Relaxed structures from a DFT study of H on O's site in a stack of amorphous SiO2 between Mo(110) electrodes with 1.8 more O per nm²

They can include metastable forms and reference structures, such as a clean host or a free molecule. Learned potentials proposed many of the starting structures, and made any amorphous part.

A periodic cell (HMo80O87Si42), relaxed in r2SCAN:
210
Lattice="10.3305 0 0 -0.961 10.8722 0 0.6395 -0.0669 28.3016" pbc="T T T"
Mo 0.247 2.497 0.027
Mo 5.302 3.777 0.028
Mo 2.783 4.293 0.008
Mo 5.079 6.428 0.011
Mo 2.416 7.191 0.047
Mo 8.2 0.418 0.055
Mo 2.96 1.718 0.082
Mo 8 3.086 0.051
Mo 7.337 8.519 0.093
Mo 2.084 9.821 0.076
Mo -0.435 10.727 0.055
Mo 7.699 5.794 0.152
Mo 9.375 1.372 2.207
Mo 6.741 2.075 2.198
Mo 4.144 2.728 2.226
Mo 1.454 3.429 2.21
Mo 9.147 4.096 2.237
Mo 6.507 4.784 2.206
Mo 3.867 5.462 2.172
Mo 1.207 6.145 2.218
Mo 8.918 6.811 2.204
Mo 6.223 7.508 2.184
Mo 3.631 8.166 2.201
Mo 0.976 8.879 2.175
Mo 8.681 9.526 2.171
Mo 6.019 10.247 2.186
Mo 3.427 10.861 2.152
Mo 1.693 0.728 2.257
Mo 8.194 0.362 4.424
Mo 5.557 1.03 4.431
Mo 2.902 1.7 4.437
Mo 7.96 3.07 4.438
Mo 2.664 4.429 4.435
Mo 7.705 5.793 4.439
Mo 5.056 6.465 4.429
Mo 2.428 7.151 4.424
Mo -0.218 7.833 4.432
Mo 7.469 8.518 4.416
Mo 4.832 9.181 4.409
Mo 2.185 9.869 4.434
Mo -0.466 10.563 4.434
Mo 0.25 2.418 4.464
Mo 5.307 3.746 4.452
Mo 0.025 5.125 4.469
Mo 4.377 0.008 6.607
Mo 6.279 7.5 6.612
Mo 1.009 8.855 6.627
Mo 1.686 0.715 6.687
Mo 9.393 1.378 6.719
Mo 6.741 2.048 6.691
Mo 4.092 2.733 6.688
Mo 1.46 3.409 6.681
Mo 9.136 4.104 6.697
Mo 6.504 4.748 6.658
Mo 3.845 5.458 6.671
Mo 1.22 6.12 6.707
Mo 8.895 6.836 6.663
Mo 3.636 8.142 6.666
Mo 8.684 9.541 6.693
Mo 6.047 10.185 6.651
Mo 5.577 0.983 8.743
Mo 4.844 9.228 8.749
Mo 2.187 9.877 8.746
Mo 2.969 1.606 8.778
Mo -0.024 5.065 8.814
Mo 7.695 5.902 8.775
Mo 5.14 6.442 8.76
Mo -0.247 7.861 8.844
Mo 8.242 0.438 8.851
Mo 0.183 2.529 8.924
Mo 7.856 3.045 8.895
Mo 2.6 4.325 8.939
Mo 2.495 7.236 8.932
Mo 7.358 8.545 8.948
Mo -0.4 10.367 8.911
Mo 5.248 3.877 8.954
O 1.853 2.682 10.04
O 9.358 6.246 10.334
O 9.817 0.623 10.418
O 6.527 3.211 10.614
O 4.097 6.871 10.558
Si 1.211 8.697 10.789
Si 4.293 5.264 10.927
O 7.089 8.435 10.905
O 2.734 4.881 11.402
Si 9.826 6.502 11.896
O 0.708 7.579 11.912
O 1.768 9.821 11.875
Si 9.793 0.542 12.043
Si 6.573 3.916 12.072
O 5.318 4.938 12.216
O 8.149 4.43 12.371
Si 7.625 8.535 12.399
O 0.258 5.143 12.464
O 8.96 1.8 12.62
O 8.347 9.986 12.601
O 0.923 0.743 12.67
Si 1.791 4.655 12.678
O 8.613 7.254 12.714
O 4.065 9.833 13.055
O 1.9 3.109 13.174
Si 2.472 10.047 13.277
O 6.753 2.87 13.361
Si 8.395 3.108 13.358
O 6.421 8.58 13.514
Si 1.788 1.591 13.695
O 3.134 0.696 13.863
O 2.419 5.516 13.89
Si 5.153 9.331 14.138
O 1.985 8.98 14.444
O 9.274 3.353 14.727
O 5.513 10.683 14.972
O 1.062 1.739 15.189
O 4.398 8.31 15.161
Si 2.456 5.243 15.466
O 5.649 2.361 15.617
Si 2.852 8.257 15.611
Si 0.185 3.023 15.751
O 3.856 4.475 15.799
O 1.174 4.315 15.94
Si 6.408 0.984 16.04
O 2.394 6.764 16.072
O 7.964 1.194 16.457
Si 5.035 3.603 16.462
H 1.212 0.135 16.775
O 6.321 4.502 16.938
O 2.644 9.224 16.933
O 9.967 2.513 17.231
O 5.648 0.569 17.42
O 5.111 6.796 17.373
O 0.304 10.378 17.527
Si 8.909 1.361 17.748
O 4.354 2.927 17.777
Si 6.339 5.804 17.896
O 7.859 6.383 18.059
Si 1.918 10.033 18.074
Si 4.709 1.486 18.38
O 3.341 0.633 18.475
O 8.861 8.786 18.587
Si 9.203 10.366 18.611
Si 4.35 6.655 18.839
O 2.797 6.173 18.94
O 8.021 1.652 19.085
O 0.081 6.675 19.125
Si 8.861 7.206 19.07
O 5.531 5.596 19.342
O 1.717 9.196 19.394
O 4.518 8.1 19.515
O 5.447 1.682 19.793
Si 1.476 6.28 19.929
O 10.684 -0.004 20.054
O 5.811 10.343 20.072
Si 6.91 1.089 20.156
O 8.196 7.115 20.521
O 1.243 4.894 20.715
Si 5.021 9.071 20.697
Si 2.094 8.955 20.975
O 1.894 7.362 21.07
O 3.584 9.475 21.376
O 7.315 1.54 21.621
O 6.077 8.322 21.643
Si -0.346 10.621 21.672
Si 7.257 7.206 21.828
O 0.974 9.707 21.826
O 6.562 5.816 22.19
O 8.633 9.912 22.205
Si 1.198 4.378 22.258
O 10.203 3.442 22.437
O 0.926 1.08 22.503
O 2.476 3.408 22.599
O 8.186 7.581 23.091
Si 7.444 1.553 23.226
O 4.856 4.238 23.156
O 1.211 5.627 23.284
Si 10.346 2.111 23.377
O 8.981 1.278 23.623
Si 5.758 5.505 23.56
Si 8.366 9.098 23.606
O 7.178 3.036 23.743
Si 3.549 3.57 23.813
O 6.444 0.502 23.924
O 4.825 6.731 24.012
O 9.722 9.301 24.462
O 7.052 9.442 24.468
O 3.985 2.293 24.702
O 4.346 9.122 24.701
O 0.575 2.598 24.808
O 6.777 5.256 24.812
Si 1.751 5.686 24.85
O 2.954 4.609 24.888
Si 5.627 10.102 24.932
O 2.44 7.172 25.039
Si 4.035 7.583 25.14
Si 7.218 3.749 25.189
O 0.442 5.121 25.682
O 8.656 3.567 25.906
O 6.07 3.062 26.119
Si 10.36 3.51 26.103
Si 9.851 9.336 26.07
Si 4.473 2.403 26.302
O 5.665 10.485 26.497
O 4.611 7.398 26.67
O 9.224 7.964 26.697
O 9.112 10.643 26.696
O 1.012 9.397 26.766
O 2.427 5.571 27.199
Mo 5.486 9.072 28.161
Mo 6.15 0.863 28.252
Mo 0.728 5.14 28.281
Mo 0.338 7.696 28.281

A periodic cell (HMo80O87Si42), relaxed in r2SCAN:
210
Lattice="10.3305 0 0 -0.961 10.8722 0 0.6395 -0.0669 28.3016" pbc="T T T"
Mo 0.255 2.467 0.017
Mo 5.347 3.808 0.043
Mo 2.789 4.323 0.037
Mo 5.119 6.475 0.031
Mo 2.442 7.223 0.04
Mo -0.44 10.689 0.013
Mo 8.17 0.481 0.122
Mo 2.948 1.754 0.103
Mo 8.002 3.147 0.061
Mo 7.766 5.916 0.082
Mo -0.067 7.842 0.07
Mo 7.363 8.601 0.05
Mo 2.132 9.914 0.181
Mo 4.396 0.03 2.179
Mo 9.395 1.409 2.205
Mo 6.753 2.132 2.228
Mo 4.157 2.764 2.241
Mo 1.464 3.458 2.217
Mo 9.154 4.141 2.225
Mo 6.525 4.822 2.219
Mo 3.887 5.495 2.176
Mo 1.228 6.163 2.239
Mo 8.919 6.843 2.196
Mo 6.248 7.54 2.187
Mo 3.647 8.198 2.217
Mo 0.993 8.902 2.232
Mo 8.697 9.561 2.175
Mo 6.034 10.283 2.196
Mo 1.689 0.756 2.267
Mo 8.211 0.411 4.438
Mo 2.92 1.747 4.449
Mo 7.983 3.118 4.442
Mo 2.685 4.471 4.444
Mo 7.724 5.842 4.439
Mo 5.072 6.518 4.436
Mo 2.45 7.19 4.441
Mo -0.203 7.882 4.444
Mo 7.483 8.565 4.423
Mo 4.845 9.232 4.43
Mo 5.576 1.083 4.451
Mo 0.265 2.464 4.474
Mo 5.323 3.804 4.459
Mo 0.038 5.173 4.469
Mo 2.206 9.915 4.454
Mo -0.452 10.615 4.455
Mo 4.388 0.062 6.623
Mo 6.295 7.552 6.618
Mo 1.021 8.904 6.641
Mo 1.698 0.768 6.703
Mo 9.402 1.436 6.732
Mo 6.752 2.104 6.7
Mo 4.103 2.784 6.706
Mo 1.471 3.463 6.687
Mo 9.15 4.158 6.707
Mo 6.519 4.797 6.659
Mo 3.859 5.511 6.679
Mo 1.235 6.173 6.712
Mo 8.909 6.888 6.669
Mo 3.651 8.197 6.679
Mo 8.696 9.595 6.702
Mo 6.061 10.241 6.666
Mo 5.601 1.038 8.768
Mo 2.983 1.671 8.789
Mo -0.013 5.126 8.819
Mo 7.718 5.957 8.784
Mo 5.167 6.504 8.75
Mo -0.227 7.924 8.847
Mo 4.858 9.297 8.769
Mo 2.205 9.935 8.758
Mo 8.258 0.503 8.858
Mo 0.2 2.59 8.936
Mo 7.866 3.11 8.91
Mo 2.514 7.307 8.944
Mo 7.38 8.608 8.945
Mo -0.383 10.431 8.918
Mo 5.252 3.948 8.956
Mo 2.62 4.391 8.953
O 1.873 2.758 10.051
O 9.371 6.325 10.329
O 9.827 0.706 10.41
O 4.149 6.99 10.542
O 6.463 3.218 10.614
Si 1.217 8.805 10.808
Si 4.303 5.376 10.909
O 7.122 8.542 10.899
O 2.719 5.059 11.352
Si 9.83 6.587 11.891
O 0.707 7.669 11.909
O 1.754 9.912 11.918
Si 9.813 0.639 12.042
Si 6.539 3.973 12.051
O 5.303 5.017 12.202
O 8.13 4.468 12.268
Si 7.663 8.635 12.393
O 0.261 5.231 12.457
O 0.937 0.943 12.625
O 8.896 1.836 12.623
O 8.443 10.054 12.593
Si 1.815 4.797 12.652
O 8.611 7.324 12.709
O 2.022 3.26 13.107
O 4.074 9.973 13.066
Si 8.378 3.193 13.314
Si 2.479 10.19 13.3
O 6.733 2.985 13.382
O 6.445 8.711 13.487
Si 1.81 1.766 13.668
O 3.134 0.839 13.847
O 2.429 5.683 13.86
Si 5.187 9.466 14.122
O 2.026 9.151 14.505
O 9.269 3.537 14.63
O 5.589 10.813 14.947
O 1.063 1.995 15.112
O 4.45 8.44 15.157
Si 2.4 5.407 15.438
O 5.291 2.377 15.476
Si 2.91 8.39 15.622
Si 0.154 3.223 15.683
O 3.733 4.577 15.849
Si 6.283 1.167 15.928
O 1.077 4.559 15.887
O 2.409 6.913 16.068
O 7.72 1.766 16.335
Si 4.839 3.591 16.443
O 6.21 4.363 16.929
O 2.779 9.268 17.02
O 9.894 2.76 17.145
O 5.625 0.655 17.336
O 5.173 6.729 17.276
H 9.451 0.256 17.365
Si 8.822 1.573 17.498
O 0.374 10.342 17.686
O 4.188 2.883 17.768
Si 6.348 5.691 17.832
O 7.906 6.173 17.989
Si 1.951 10.108 18.049
Si 4.757 1.518 18.401
Si 4.369 6.616 18.717
O 3.535 0.511 18.761
O 2.853 6.022 18.837
O 9.133 8.437 18.752
O 8.157 1.566 18.999
Si -0.245 9.675 19.025
O 0.131 6.252 19.106
Si 8.937 6.834 19.075
O 5.554 5.608 19.299
O 4.399 8.105 19.325
O 1.44 9.177 19.426
O 5.631 1.844 19.708
Si 1.571 6.007 19.863
O 5.701 10.358 19.974
Si 7.019 1.081 20.065
O 9.728 10.65 20.232
O 8.221 6.744 20.5
Si 4.979 9.027 20.522
O 1.46 4.648 20.705
O 1.907 7.191 20.938
Si 2.052 8.778 21.007
O 6.089 8.21 21.348
O 3.537 9.349 21.276
O 7.441 1.432 21.564
Si 7.163 7.024 21.687
O 0.935 9.424 21.942
Si -0.352 10.421 21.858
O 6.362 5.709 22.08
Si 1.298 4.165 22.252
O 8.59 9.764 22.324
O 10.293 3.237 22.388
O 0.988 0.857 22.683
O 2.538 3.185 22.663
O 8.015 7.403 22.999
Si 7.477 1.45 23.179
O 4.858 4.126 23.239
O 1.27 5.448 23.236
Si 10.381 1.973 23.427
Si 5.726 5.436 23.542
Si 8.211 8.864 23.632
O 8.995 1.172 23.652
O 7.195 2.926 23.714
O 6.448 0.392 23.829
Si 3.576 3.418 23.892
O 4.823 6.668 24.033
O 9.535 8.924 24.549
O 6.904 9.245 24.467
O 6.864 5.218 24.688
O 4.234 9.072 24.661
O 4.037 2.157 24.779
O 0.579 2.53 24.835
Si 1.764 5.571 24.82
O 2.945 4.474 24.93
Si 5.532 10.031 24.899
O 2.418 7.067 24.982
Si 7.25 3.71 25.125
Si 3.993 7.528 25.132
O 0.45 5.065 25.663
O 8.668 3.536 25.874
O 6.073 3.143 26.092
Si 10.361 3.466 26.117
Si 9.689 8.947 26.142
Si 4.558 2.365 26.359
O 5.586 10.457 26.447
O 4.568 7.394 26.666
O 0.848 9.24 26.7
O 9.196 7.543 26.847
O 8.775 10.092 26.887
O 2.459 5.574 27.2
Mo 5.513 9.12 28.159
Mo 6.157 0.892 28.256
Mo 0.772 5.118 28.288

A periodic cell (HMo80O87Si42, net moment 1 μB), relaxed in r2SCAN:
210
Lattice="10.3305 0 0 -0.961 10.8722 0 0.6395 -0.0669 28.3016" pbc="T T T"
Mo 0.256 2.457 0.011
Mo 5.123 6.456 0.039
Mo -0.445 10.684 0.022
Mo 8.165 0.473 0.123
Mo 2.952 1.736 0.115
Mo 8.012 3.129 0.054
Mo 5.343 3.794 0.062
Mo 2.787 4.304 0.055
Mo 7.763 5.904 0.083
Mo 2.454 7.216 0.062
Mo -0.062 7.821 0.083
Mo 7.359 8.58 0.06
Mo 2.123 9.9 0.182
Mo 4.396 0.01 2.18
Mo 9.387 1.399 2.211
Mo 6.747 2.116 2.234
Mo 4.154 2.746 2.248
Mo 1.462 3.443 2.224
Mo 9.153 4.126 2.228
Mo 6.525 4.804 2.227
Mo 3.885 5.481 2.19
Mo 8.914 6.827 2.198
Mo 6.243 7.528 2.191
Mo 3.641 8.182 2.231
Mo 0.988 8.888 2.241
Mo 8.692 9.545 2.182
Mo 6.029 10.27 2.2
Mo 1.681 0.742 2.274
Mo 1.225 6.147 2.252
Mo 8.203 0.401 4.441
Mo 7.977 3.106 4.447
Mo 7.718 5.83 4.445
Mo 5.065 6.506 4.443
Mo 2.443 7.179 4.45
Mo 7.476 8.552 4.429
Mo 4.84 9.221 4.437
Mo 5.57 1.072 4.454
Mo 2.915 1.733 4.454
Mo 0.256 2.453 4.481
Mo 5.319 3.792 4.466
Mo 2.679 4.457 4.452
Mo 0.029 5.162 4.475
Mo -0.209 7.87 4.45
Mo 2.199 9.905 4.459
Mo -0.462 10.605 4.459
Mo 4.381 0.052 6.626
Mo 6.286 7.545 6.628
Mo 1.01 8.897 6.643
Mo 1.688 0.761 6.705
Mo 9.391 1.427 6.736
Mo 6.745 2.095 6.71
Mo 4.094 2.775 6.71
Mo 1.459 3.455 6.69
Mo 9.141 4.149 6.718
Mo 6.51 4.788 6.661
Mo 3.847 5.504 6.682
Mo 1.226 6.163 6.721
Mo 8.901 6.878 6.678
Mo 3.639 8.188 6.685
Mo 8.688 9.589 6.701
Mo 6.049 10.231 6.669
Mo 5.147 6.492 8.748
Mo 5.6 1.027 8.78
Mo 2.973 1.661 8.785
Mo -0.025 5.125 8.829
Mo 7.709 5.945 8.795
Mo -0.238 7.92 8.849
Mo 4.846 9.302 8.78
Mo 2.202 9.928 8.758
Mo 8.252 0.488 8.862
Mo 0.182 2.57 8.946
Mo 7.849 3.116 8.919
Mo 5.233 3.948 8.947
Mo 2.491 7.302 8.942
Mo -0.401 10.432 8.911
Mo 2.599 4.375 8.967
Mo 7.369 8.603 8.953
O 1.861 2.737 10.047
O 9.358 6.347 10.323
O 9.843 0.745 10.391
O 4.097 6.993 10.524
O 6.43 3.236 10.593
Si 1.183 8.854 10.814
Si 4.245 5.382 10.905
O 7.041 8.499 10.877
O 2.661 5.032 11.313
Si 9.792 6.631 11.899
O 0.655 7.732 11.9
O 1.768 9.987 11.852
Si 9.756 0.677 12.034
Si 6.506 4.008 12.03
O 8.085 4.539 12.221
O 5.253 5.031 12.176
Si 7.566 8.651 12.383
O 8.888 1.94 12.53
O 0.237 5.289 12.46
O 8.284 10.106 12.518
O 0.854 0.876 12.709
Si 1.776 4.791 12.651
O 8.564 7.374 12.689
O 1.895 3.236 13.062
O 4.045 10.058 13.072
O 6.72 3.027 13.343
Si 8.36 3.266 13.279
Si 2.442 10.23 13.287
O 6.353 8.703 13.463
Si 1.716 1.768 13.719
O 2.485 5.656 13.805
O 3.06 0.863 13.863
Si 5.135 9.509 14.143
O 1.965 9.109 14.38
O 9.245 3.626 14.577
O 5.618 10.83 14.947
O 0.963 2.046 15.146
O 4.372 8.516 15.171
Si 2.468 5.426 15.403
O 5.398 2.388 15.488
Si 2.814 8.45 15.605
Si 0.103 3.337 15.682
O 1.118 4.603 15.812
O 3.811 4.597 15.787
Si 6.322 1.14 15.992
O 2.42 6.928 16.009
O 7.804 1.637 16.396
Si 4.927 3.625 16.424
O 6.315 4.377 16.884
O 2.556 9.371 16.901
O 9.755 3.069 17.143
O 5.568 0.64 17.345
O 5.308 6.726 17.265
Si 8.823 1.793 17.653
O 4.262 2.969 17.75
O 0.143 10.106 17.725
Si 6.466 5.674 17.837
O 8.027 6.097 18.033
Si 1.724 10.067 18.075
Si 4.566 1.49 18.318
H 7.994 10.347 18.319
O 3.175 0.698 18.392
Si 4.501 6.643 18.709
O 2.975 6.082 18.832
Si 9.29 9.902 18.819
O 7.904 1.822 19.039
O 0.254 6.204 19.105
O 9.094 8.322 19.058
Si 9.04 6.728 19.172
O 5.651 5.588 19.29
O 4.616 8.124 19.309
O 1.95 9.213 19.414
O 5.321 1.626 19.739
Si 1.697 6.064 19.869
Si 6.83 1.14 20.078
O 5.84 10.38 20.061
O 9.747 10.685 20.178
O 8.354 6.412 20.599
Si 5.151 9 20.55
O 1.626 4.678 20.702
Si 2.241 8.818 20.945
O 2.001 7.216 20.972
O 6.325 8.163 21.286
O 3.764 9.228 21.403
O 7.165 1.603 21.579
Si 7.293 6.918 21.697
Si -0.227 10.404 21.742
O 1.121 9.514 21.873
Si 1.37 4.178 22.211
O 6.385 5.688 22.155
O 10.357 3.256 22.307
O 8.756 9.685 22.288
O 1.029 0.85 22.627
O 2.584 3.187 22.688
O 8.1 7.342 23.036
Si 7.436 1.502 23.151
O 1.3 5.435 23.243
Si 10.386 1.956 23.299
O 4.913 4.103 23.348
O 8.984 1.161 23.432
Si 5.758 5.439 23.607
Si 8.294 8.838 23.577
O 7.276 2.956 23.801
O 6.464 0.447 23.901
Si 3.595 3.41 23.923
O 4.835 6.655 24.095
O 6.966 9.271 24.391
O 9.569 8.9 24.576
O 4.286 9.077 24.706
O 4.03 2.134 24.814
O 0.476 2.507 24.768
O 6.873 5.239 24.792
Si 1.778 5.56 24.809
Si 5.602 10.03 24.883
O 2.946 4.452 24.974
O 2.433 7.055 25.031
Si 7.265 3.729 25.197
Si 4.003 7.538 25.154
O 0.473 5.045 25.683
O 8.664 3.56 26.003
O 6.078 3.129 26.144
Si 10.38 3.433 26.076
Si 9.697 8.926 26.152
Si 4.571 2.328 26.367
O 5.673 10.418 26.461
O 4.57 7.415 26.711
O 0.849 9.227 26.744
O 9.212 7.524 26.881
O 8.779 10.06 26.921
O 2.469 5.566 27.24
Mo 5.507 9.098 28.142
Mo 6.162 0.867 28.247
Mo 0.774 5.098 28.292

A periodic cell (HMo80O87Si42, net moment 1 μB), relaxed in r2SCAN:
210
Lattice="10.3305 0 0 -0.961 10.8722 0 0.6395 -0.0669 28.3016" pbc="T T T"
Mo 0.26 2.457 0.014
Mo 5.13 6.452 0.034
Mo -0.439 10.687 0.029
Mo 8.175 0.475 0.127
Mo 2.965 1.733 0.107
Mo 8.013 3.125 0.053
Mo 5.345 3.79 0.053
Mo 2.794 4.304 0.052
Mo 7.765 5.898 0.089
Mo 2.459 7.211 0.06
Mo -0.067 7.81 0.074
Mo 7.375 8.576 0.052
Mo 2.126 9.891 0.171
Mo 4.404 0.01 2.176
Mo 9.394 1.399 2.213
Mo 6.753 2.116 2.233
Mo 4.163 2.746 2.245
Mo 1.469 3.442 2.222
Mo 9.161 4.124 2.228
Mo 6.533 4.805 2.224
Mo 3.894 5.48 2.187
Mo 1.233 6.147 2.249
Mo 8.926 6.826 2.197
Mo 6.253 7.528 2.189
Mo 3.651 8.182 2.228
Mo 0.999 8.888 2.236
Mo 8.702 9.544 2.181
Mo 6.037 10.268 2.197
Mo 1.692 0.741 2.272
Mo 8.213 0.398 4.441
Mo 7.987 3.105 4.448
Mo 7.729 5.828 4.444
Mo 5.076 6.505 4.442
Mo 2.453 7.178 4.447
Mo -0.199 7.868 4.45
Mo 7.487 8.55 4.428
Mo 4.849 9.219 4.436
Mo 5.58 1.069 4.453
Mo 2.925 1.732 4.453
Mo 0.268 2.452 4.481
Mo 5.328 3.79 4.467
Mo 2.69 4.456 4.451
Mo 0.041 5.161 4.475
Mo 2.208 9.902 4.458
Mo -0.45 10.603 4.459
Mo 4.391 0.049 6.629
Mo 6.298 7.541 6.625
Mo 1.025 8.894 6.644
Mo 1.699 0.758 6.706
Mo 9.403 1.425 6.736
Mo 6.756 2.092 6.709
Mo 4.106 2.773 6.71
Mo 1.472 3.452 6.691
Mo 9.153 4.147 6.717
Mo 6.522 4.786 6.662
Mo 3.859 5.501 6.683
Mo 1.239 6.16 6.721
Mo 8.913 6.877 6.679
Mo 3.653 8.187 6.684
Mo 8.7 9.584 6.706
Mo 6.063 10.228 6.671
Mo 5.609 1.026 8.779
Mo 2.985 1.662 8.788
Mo -0.012 5.12 8.829
Mo 7.72 5.946 8.794
Mo 5.165 6.492 8.754
Mo 4.861 9.293 8.776
Mo 2.212 9.93 8.762
Mo 8.263 0.489 8.864
Mo 0.199 2.571 8.944
Mo 7.864 3.107 8.921
Mo 2.508 7.3 8.946
Mo -0.223 7.916 8.855
Mo -0.383 10.426 8.909
Mo 5.249 3.945 8.953
Mo 2.62 4.377 8.969
Mo 7.381 8.599 8.968
O 1.874 2.743 10.05
O 9.364 6.336 10.323
O 9.848 0.725 10.388
O 4.14 6.989 10.535
O 6.451 3.221 10.6
Si 1.22 8.802 10.823
Si 4.281 5.377 10.916
O 7.08 8.524 10.899
O 2.689 5.053 11.317
O 1.83 9.931 11.85
Si 9.802 6.601 11.9
O 0.663 7.705 11.92
Si 9.808 0.651 12.032
Si 6.526 3.967 12.051
O 5.279 5.003 12.191
O 8.107 4.482 12.261
O 0.243 5.247 12.433
Si 7.619 8.644 12.404
O 8.405 10.064 12.537
O 0.925 0.909 12.638
O 8.899 1.87 12.563
Si 1.794 4.794 12.643
O 8.573 7.331 12.698
O 1.973 3.248 13.054
O 4.109 10.046 13.076
Si 8.37 3.198 13.309
Si 2.505 10.212 13.278
O 6.726 2.968 13.357
O 6.424 8.737 13.503
Si 1.794 1.766 13.672
O 3.131 0.859 13.807
O 2.432 5.687 13.815
Si 5.188 9.524 14.171
O 2.019 9.132 14.406
O 9.256 3.531 14.617
O 6.607 -0.009 14.974
O 1.056 2.012 15.108
O 4.42 8.515 15.183
Si 2.402 5.442 15.41
O 5.291 2.388 15.467
Si 2.861 8.457 15.628
Si 0.149 3.24 15.688
O 1.072 4.583 15.822
O 3.727 4.594 15.791
Si 6.277 1.189 15.984
O 2.4 6.945 16.017
O 7.702 1.814 16.419
Si 4.849 3.632 16.406
O 6.227 4.441 16.798
O 2.649 9.376 16.937
O 9.883 2.837 17.155
O 5.559 0.663 17.344
O 5.207 6.758 17.309
Si 8.345 2.573 17.712
O 0.238 10.135 17.689
O 4.248 2.978 17.767
Si 6.382 5.693 17.818
O 7.937 6.145 18.009
Si 1.793 10.061 18.103
H 8.167 10.674 18.084
Si 4.6 1.514 18.352
O 3.246 0.673 18.506
Si 9.302 10.011 18.697
Si 4.424 6.608 18.761
O 2.885 6.082 18.869
O 8.922 8.446 18.854
O 8.029 1.654 19.061
O 0.169 6.354 19.095
Si 8.943 6.863 19.105
O 5.577 5.517 19.268
O 4.576 8.046 19.44
O 1.938 9.165 19.424
O 5.423 1.699 19.731
Si 1.59 6.118 19.886
Si 6.883 1.091 20.087
O 5.777 10.342 20.057
O 9.716 10.684 20.131
O 8.29 6.6 20.555
Si 5.092 8.994 20.629
O 1.45 4.725 20.701
O 1.94 7.226 21.022
Si 2.192 8.826 20.975
O 6.253 8.216 21.439
O 3.699 9.261 21.455
O 7.25 1.524 21.59
Si 7.279 6.988 21.737
Si -0.28 10.438 21.701
O 1.058 9.541 21.867
Si 1.284 4.221 22.224
O 6.427 5.705 22.162
O 8.704 9.737 22.279
O 10.282 3.292 22.366
O 0.98 0.896 22.57
O 2.53 3.244 22.657
O 8.133 7.377 23.058
Si 7.443 1.481 23.175
Si 10.37 1.973 23.329
O 4.88 4.128 23.286
O 1.245 5.471 23.264
O 8.98 1.174 23.547
Si 5.751 5.438 23.59
Si 8.301 8.883 23.587
O 7.224 2.95 23.773
O 6.452 0.436 23.911
Si 3.564 3.442 23.881
O 4.831 6.658 24.083
O 6.977 9.28 24.424
O 9.591 8.976 24.566
O 4.29 9.073 24.72
O 4.007 2.168 24.776
O 0.525 2.512 24.784
O 6.843 5.218 24.792
Si 1.761 5.58 24.819
O 2.939 4.481 24.948
Si 5.602 10.026 24.9
O 2.428 7.07 25.039
Si 7.25 3.708 25.181
Si 4.006 7.533 25.156
O 0.469 5.05 25.708
O 8.662 3.535 25.964
O 6.074 3.095 26.14
Si 10.375 3.432 26.081
Si 9.723 8.957 26.144
Si 4.537 2.34 26.338
O 5.669 10.424 26.475
O 4.58 7.4 26.709
O 0.872 9.249 26.751
O 9.238 7.548 26.853
O 8.797 10.075 26.929
O 2.476 5.563 27.234
Mo 6.168 0.869 28.242
Mo 5.513 9.098 28.152
Mo 0.775 5.093 28.282
